Relaxed structures: I41md NbAs(101) on F-43m GaSb(110)

5 cells of NbAs(101) on 4 of GaSb(110), with [15-1] along [1-1-1]; the film is strained by +0.1% and +0.0% in the plane and +0.1% along its normal. The learned potential PET-MAD placed the film on the substrate, for up to three pairs of terminations. DFT then relaxed up to 6 Å on each side of the interface, with the rest of the substrate held and the rest of the film rigid, and the same atoms of each slab alone.

The interface (40 As, 44 Ga, 40 Nb and 44 Sb atoms), relaxed in r2SCAN+rVV10:
168
Lattice="8.6404 6.1097 0 -8.6404 6.1097 0 0 0 50.4" pbc="T T F"
Sb -2.166 1.736 7.251
Sb 2.155 1.736 7.251
Sb -2.166 7.846 7.251
Sb 2.155 7.846 7.251
Ga -0.007 0.458 8.031
Ga -4.328 6.568 8.031
Ga -0.007 6.568 8.031
Ga 4.313 6.568 8.031
Ga -2.155 3.026 9.589
Ga 2.165 3.026 9.589
Ga -2.155 9.136 9.589
Ga 2.165 9.136 9.589
Sb -4.317 4.568 9.717
Sb 0.003 4.568 9.717
Sb 4.323 4.568 9.717
Sb 0.003 10.677 9.717
Sb -2.157 1.552 11.824
Sb 2.163 1.552 11.824
Sb -2.157 7.662 11.824
Sb 2.163 7.662 11.824
Ga 0.003 0.015 11.86
Ga -4.317 6.124 11.86
Ga 0.003 6.124 11.86
Ga 4.323 6.124 11.86
Ga -2.16 3.055 14.005
Ga 2.16 3.055 14.005
Sb -4.32 4.582 14.005
Sb 0 4.582 14.005
Sb 4.32 4.582 14.005
Ga -2.16 9.165 14.005
Ga 2.16 9.165 14.005
Sb 0 10.692 14.005
Ga 0 0 16.165
Sb -2.16 1.527 16.165
Sb 2.16 1.527 16.165
Ga -4.32 6.11 16.165
Ga 0 6.11 16.165
Ga 4.32 6.11 16.165
Sb -2.16 7.637 16.165
Sb 2.16 7.637 16.165
Ga -2.16 3.055 18.326
Ga 2.16 3.055 18.326
Sb -4.32 4.582 18.326
Sb 0 4.582 18.326
Sb 4.32 4.582 18.326
Ga -2.16 9.165 18.326
Ga 2.16 9.165 18.326
Sb 0 10.692 18.326
Ga 0 0 20.486
Sb -2.16 1.527 20.486
Sb 2.16 1.527 20.486
Ga -4.32 6.11 20.486
Ga 0 6.11 20.486
Ga 4.32 6.11 20.486
Sb -2.16 7.637 20.486
Sb 2.16 7.637 20.486
Ga -2.16 3.055 22.646
Ga 2.16 3.055 22.646
Sb -4.32 4.582 22.646
Sb 0 4.582 22.646
Sb 4.32 4.582 22.646
Ga -2.16 9.165 22.646
Ga 2.16 9.165 22.646
Sb 0 10.692 22.646
Ga -4.27 6.185 24.715
Ga 4.27 6.185 24.715
Ga 0 -0.001 24.776
Ga 0 6.117 24.787
Sb -6.466 7.607 24.789
Sb 6.467 7.607 24.788
Sb -2.106 7.716 24.913
Sb 2.106 7.716 24.913
Sb -4.348 4.545 26.747
Sb 4.349 4.545 26.748
Sb 0.001 4.312 26.754
Ga -2.276 2.941 27.009
Ga 2.278 2.94 27.01
Ga -2.016 9.313 27.121
Ga 2.017 9.312 27.121
Sb 0 11.052 27.114
Ga -3.973 6.019 28.796
Ga 3.973 6.019 28.797
Ga -0.001 5.591 28.937
Ga 0 0.639 29.182
Sb -5.696 8.081 29.455
Sb -1.824 8.103 29.508
Sb 1.823 8.103 29.509
Sb 5.698 8.08 29.453
As -5.146 4.664 30.688
As -1.698 4.725 30.67
As 1.696 4.726 30.671
As 5.144 4.665 30.69
As -0.001 10.729 30.702
Nb -0.001 6.729 31.228
Nb -3.494 6.627 31.252
Nb 3.491 6.627 31.253
Nb -6.942 6.479 31.363
Nb 6.941 6.479 31.364
Nb -3.428 3.255 32.036
Nb 3.425 3.255 32.036
Nb -0.001 3.313 32.066
Nb -1.756 9.388 32.056
Nb 1.753 9.388 32.057
As -0.001 0.92 33.196
As -5.19 7.017 33.178
As -1.735 7.018 33.156
As 1.732 7.018 33.156
As 5.188 7.017 33.179
As -5.165 3.716 33.977
As -1.726 3.72 33.98
As 1.724 3.72 33.98
As 5.163 3.716 33.977
As -0.001 9.822 33.978
Nb -3.452 5.606 34.544
Nb -0.001 5.604 34.535
Nb 3.45 5.606 34.544
Nb -6.911 5.598 34.557
Nb 6.909 5.598 34.557
Nb -0.001 2.316 35.384
Nb -5.192 8.423 35.373
Nb -1.737 8.424 35.361
Nb 1.735 8.424 35.361
Nb 5.19 8.423 35.373
As -5.186 6.045 36.473
As -1.73 6.045 36.473
As 1.726 6.045 36.473
As 5.182 6.045 36.473
As -0.002 12.155 36.473
As -1.729 2.742 37.301
As 1.728 2.742 37.301
As -3.457 8.852 37.301
As 0 8.852 37.301
As 3.456 8.852 37.301
Nb -3.457 4.629 37.858
Nb -0.001 4.629 37.858
Nb 3.455 4.629 37.858
Nb -1.729 10.739 37.858
Nb 1.727 10.738 37.858
Nb 0 1.338 38.699
Nb -5.184 7.448 38.699
Nb -1.728 7.448 38.699
Nb 1.728 7.448 38.699
Nb 5.184 7.448 38.699
As -5.189 5.048 39.755
As -1.732 5.048 39.755
As 1.724 5.048 39.755
As 5.18 5.048 39.755
As -0.004 11.157 39.755
As -1.727 1.754 40.678
As 1.729 1.754 40.678
As -3.455 7.864 40.678
As 0.001 7.864 40.678
As 3.457 7.864 40.678
Nb -3.457 3.698 41.215
Nb -0.001 3.698 41.215
Nb 3.455 3.698 41.215
Nb -1.729 9.807 41.215
Nb 1.727 9.807 41.215
Nb 0.002 0.213 41.898
Nb -5.182 6.323 41.898
Nb -1.726 6.323 41.898
Nb 1.73 6.323 41.898
Nb 5.186 6.323 41.898
As -5.201 4.17 43.171
As -1.745 4.17 43.171
As 1.711 4.17 43.171
As 5.168 4.17 43.171
As -0.017 10.28 43.171

The strained slab of I41md NbAs(101) alone (40 As and 40 Nb atoms), relaxed in r2SCAN+rVV10:
80
Lattice="8.6404 6.1097 0 -8.6404 6.1097 0 0 0 25.6" pbc="T T F"
As -5.186 4.695 6.579
As -1.73 4.694 6.579
As 1.726 4.695 6.579
As 5.182 4.694 6.579
As -0.002 10.804 6.579
Nb -6.915 6.506 7.208
Nb -3.458 6.506 7.208
Nb -0.002 6.506 7.208
Nb 3.454 6.506 7.208
Nb 6.91 6.506 7.208
Nb -3.458 3.321 7.948
Nb -0.002 3.321 7.948
Nb 3.454 3.321 7.948
Nb -1.73 9.43 7.948
Nb 1.726 9.431 7.948
As -0.002 0.938 9.021
As -5.187 7.048 9.021
As -1.73 7.048 9.021
As 1.726 7.048 9.021
As 5.182 7.048 9.021
As -5.186 3.735 9.868
As -1.73 3.735 9.868
As 1.726 3.735 9.868
As 5.182 3.735 9.868
As -0.002 9.845 9.868
Nb -6.915 5.627 10.402
Nb -3.458 5.626 10.402
Nb -0.002 5.626 10.402
Nb 3.454 5.626 10.402
Nb 6.91 5.626 10.402
Nb -0.002 2.319 11.234
Nb -5.186 8.429 11.234
Nb -1.73 8.429 11.234
Nb 1.726 8.429 11.234
Nb 5.182 8.429 11.234
As -5.187 6.056 12.336
As -1.731 6.056 12.336
As 1.725 6.056 12.336
As 5.181 6.056 12.336
As -0.003 12.166 12.336
As -1.73 2.753 13.164
As 1.726 2.753 13.164
As -3.458 8.863 13.164
As -0.002 8.863 13.164
As 3.455 8.863 13.164
Nb -3.459 4.64 13.722
Nb -0.002 4.64 13.722
Nb 3.454 4.64 13.722
Nb -1.731 10.749 13.722
Nb 1.726 10.749 13.722
Nb -0.001 1.349 14.562
Nb -5.185 7.459 14.562
Nb -1.729 7.459 14.562
Nb 1.727 7.459 14.562
Nb 5.183 7.459 14.562
As -5.19 5.059 15.618
As -1.734 5.059 15.618
As 1.723 5.058 15.618
As 5.179 5.058 15.618
As -0.005 11.168 15.618
As -1.728 1.765 16.541
As 1.728 1.765 16.541
As -3.457 7.875 16.541
As 0 7.875 16.541
As 3.456 7.875 16.541
Nb -3.458 3.709 17.078
Nb -0.002 3.709 17.078
Nb 3.454 3.709 17.078
Nb -1.73 9.818 17.078
Nb 1.726 9.818 17.078
Nb 0.001 0.224 17.761
Nb -5.183 6.334 17.761
Nb -1.727 6.334 17.761
Nb 1.729 6.334 17.761
Nb 5.185 6.334 17.761
As -5.202 4.181 19.034
As -1.746 4.181 19.034
As 1.71 4.181 19.034
As 5.167 4.181 19.034
As -0.018 10.291 19.034

The interface (40 As, 44 Ga, 40 Nb and 44 Sb atoms), relaxed in r2SCAN+rVV10:
168
Lattice="8.6404 6.1097 0 -8.6404 6.1097 0 0 0 50.4" pbc="T T F"
Sb -2.166 1.736 7.371
Sb 2.155 1.736 7.371
Sb -2.166 7.846 7.371
Sb 2.155 7.846 7.371
Ga -0.007 0.458 8.151
Ga -4.328 6.568 8.151
Ga -0.007 6.568 8.151
Ga 4.313 6.568 8.151
Ga -2.155 3.026 9.709
Ga 2.165 3.026 9.709
Ga -2.155 9.136 9.709
Ga 2.165 9.136 9.709
Sb -4.317 4.568 9.836
Sb 0.003 4.568 9.836
Sb 4.323 4.568 9.836
Sb 0.003 10.677 9.836
Sb -2.157 1.552 11.944
Sb 2.163 1.552 11.944
Sb -2.157 7.662 11.944
Sb 2.163 7.662 11.944
Ga 0.003 0.015 11.979
Ga -4.317 6.124 11.979
Ga 0.003 6.124 11.979
Ga 4.323 6.124 11.979
Ga -2.16 3.055 14.125
Ga 2.16 3.055 14.125
Sb -4.32 4.582 14.125
Sb 0 4.582 14.125
Sb 4.32 4.582 14.125
Ga -2.16 9.165 14.125
Ga 2.16 9.165 14.125
Sb 0 10.692 14.125
Ga 0 0 16.285
Sb -2.16 1.527 16.285
Sb 2.16 1.527 16.285
Ga -4.32 6.11 16.285
Ga 0 6.11 16.285
Ga 4.32 6.11 16.285
Sb -2.16 7.637 16.285
Sb 2.16 7.637 16.285
Ga -2.16 3.055 18.445
Ga 2.16 3.055 18.445
Sb -4.32 4.582 18.445
Sb 0 4.582 18.445
Sb 4.32 4.582 18.445
Ga -2.16 9.165 18.445
Ga 2.16 9.165 18.445
Sb 0 10.692 18.445
Ga 0 0 20.605
Sb -2.16 1.527 20.605
Sb 2.16 1.527 20.605
Ga -4.32 6.11 20.605
Ga 0 6.11 20.605
Ga 4.32 6.11 20.605
Sb -2.16 7.637 20.605
Sb 2.16 7.637 20.605
Ga -2.16 3.055 22.766
Ga 2.16 3.055 22.766
Sb -4.32 4.582 22.766
Sb 0 4.582 22.766
Sb 4.32 4.582 22.766
Ga -2.16 9.165 22.766
Ga 2.16 9.165 22.766
Sb 0 10.692 22.766
Ga -0.002 0.017 24.938
Ga -0.002 6.134 24.882
Ga -4.31 6.152 24.879
Ga 4.306 6.152 24.88
Sb -6.469 7.641 24.923
Sb 6.465 7.641 24.923
Sb -2.143 7.68 24.985
Sb 2.139 7.68 24.986
Sb -0.003 4.424 26.876
Sb -4.364 4.621 27.006
Sb 4.359 4.621 27.006
Ga -2.26 3.053 27.091
Ga 2.254 3.054 27.091
Ga -2.069 9.306 27.137
Ga 2.064 9.306 27.137
Sb -0.003 10.913 27.228
Ga -0.005 5.964 28.922
Ga -4.289 6.165 29.113
Ga 4.28 6.166 29.114
Sb -2.063 7.564 29.173
Sb 2.054 7.563 29.173
Sb -2.234 1.699 29.378
Sb 2.226 1.699 29.378
Ga -0.004 0.125 29.577
As -0.005 4.723 30.977
As -3.594 4.759 31.007
As 3.583 4.758 31.008
As -1.667 10.863 31.082
As 1.655 10.863 31.082
As -1.741 7.524 31.87
As 1.73 7.524 31.87
As -0.005 1.343 31.955
As -5.182 7.508 32.043
As 5.17 7.509 32.043
Nb -1.76 3.298 32.266
Nb 1.748 3.298 32.267
Nb -3.443 9.447 32.434
Nb 3.432 9.447 32.433
Nb -0.006 9.433 32.487
Nb -3.463 6.079 33.227
Nb -0.006 6.072 33.173
Nb 3.452 6.079 33.227
Nb -6.923 6.078 33.317
Nb 6.912 6.078 33.316
As -3.445 3.724 34.329
As -0.006 3.711 34.277
As 3.433 3.724 34.329
As -1.735 9.829 34.385
As 1.724 9.829 34.385
As -0.006 0.433 35.223
As -5.183 6.534 35.209
As -1.726 6.526 35.168
As 1.714 6.526 35.168
As 5.172 6.534 35.209
Nb -1.728 2.321 35.719
Nb 1.717 2.32 35.719
Nb -3.465 8.42 35.725
Nb -0.006 8.413 35.732
Nb 3.453 8.42 35.725
Nb -6.918 5.119 36.56
Nb -3.462 5.119 36.56
Nb -0.005 5.119 36.56
Nb 3.451 5.119 36.56
Nb 6.907 5.119 36.56
As -3.463 2.746 37.663
As -0.007 2.746 37.663
As 3.449 2.746 37.663
As -1.735 8.856 37.663
As 1.721 8.856 37.663
As -5.19 5.473 38.498
As -1.734 5.473 38.498
As 1.722 5.473 38.498
As 5.178 5.472 38.498
As -0.006 11.582 38.498
Nb -1.733 1.275 38.959
Nb 1.724 1.275 38.959
Nb -3.461 7.385 38.959
Nb -0.005 7.385 38.959
Nb 3.452 7.385 38.959
Nb -3.462 4.12 39.936
Nb -0.006 4.12 39.936
Nb 3.451 4.12 39.936
Nb -1.734 10.23 39.936
Nb 1.722 10.23 39.936
As -0.005 1.67 40.804
As -5.189 7.78 40.804
As -1.733 7.78 40.804
As 1.723 7.78 40.804
As 5.179 7.78 40.804
As -5.189 4.54 42.001
As -1.733 4.54 42.001
As 1.723 4.54 42.001
As 5.179 4.54 42.001
As -0.005 10.65 42.001
Nb -6.917 6.604 42.313
Nb -3.461 6.604 42.313
Nb -0.004 6.604 42.313
Nb 3.452 6.604 42.313
Nb 6.908 6.604 42.313
Nb -3.465 2.741 43.006
Nb -0.009 2.741 43.006
Nb 3.447 2.741 43.006
Nb -1.737 8.85 43.006
Nb 1.719 8.85 43.006

The strained slab of I41md NbAs(101) alone (40 As and 40 Nb atoms), relaxed in r2SCAN+rVV10:
80
Lattice="8.6404 6.1097 0 -8.6404 6.1097 0 0 0 25.6" pbc="T T F"
As -3.466 4.851 6.845
As -0.009 4.851 6.845
As 3.447 4.851 6.845
As -1.737 10.961 6.845
As 1.719 10.961 6.845
As -0.009 1.48 7.641
As -5.193 7.59 7.641
As -1.737 7.59 7.641
As 1.719 7.59 7.641
As 5.176 7.589 7.642
Nb -1.737 3.388 8.184
Nb 1.72 3.388 8.184
Nb -3.465 9.498 8.185
Nb -0.009 9.498 8.184
Nb 3.448 9.497 8.184
Nb -6.921 6.183 8.986
Nb -3.465 6.183 8.986
Nb -0.008 6.183 8.986
Nb 3.448 6.183 8.986
Nb 6.904 6.183 8.986
As -3.465 3.804 10.126
As -0.009 3.804 10.126
As 3.448 3.804 10.127
As -1.737 9.914 10.127
As 1.72 9.914 10.126
As -0.008 0.495 10.973
As -5.193 6.604 10.973
As -1.736 6.604 10.973
As 1.72 6.604 10.973
As 5.176 6.604 10.973
Nb -1.737 2.389 11.519
Nb 1.72 2.389 11.519
Nb -3.465 8.499 11.519
Nb -0.009 8.499 11.519
Nb 3.448 8.499 11.519
Nb -6.92 5.198 12.353
Nb -3.464 5.198 12.353
Nb -0.008 5.198 12.353
Nb 3.448 5.198 12.353
Nb 6.904 5.198 12.353
As -3.466 2.825 13.456
As -0.01 2.825 13.456
As 3.446 2.825 13.456
As -1.738 8.935 13.456
As 1.718 8.935 13.456
As -5.193 5.551 14.291
As -1.737 5.551 14.291
As 1.72 5.551 14.291
As 5.176 5.551 14.291
As -0.009 11.661 14.291
Nb -1.735 1.354 14.752
Nb 1.721 1.354 14.752
Nb -3.463 7.464 14.752
Nb -0.007 7.464 14.752
Nb 3.449 7.464 14.752
Nb -3.465 4.199 15.728
Nb -0.008 4.199 15.728
Nb 3.448 4.199 15.728
Nb -1.736 10.309 15.728
Nb 1.72 10.309 15.728
As -0.008 1.749 16.597
As -5.192 7.859 16.597
As -1.736 7.859 16.597
As 1.72 7.859 16.597
As 5.176 7.859 16.597
As -5.192 4.619 17.794
As -1.736 4.619 17.794
As 1.72 4.619 17.794
As 5.177 4.619 17.794
As -0.008 10.729 17.794
Nb -6.92 6.683 18.106
Nb -3.463 6.683 18.106
Nb -0.007 6.683 18.106
Nb 3.449 6.683 18.106
Nb 6.905 6.683 18.106
Nb -3.468 2.82 18.799
Nb -0.012 2.82 18.799
Nb 3.444 2.82 18.799
Nb -1.74 8.929 18.799
Nb 1.716 8.929 18.799
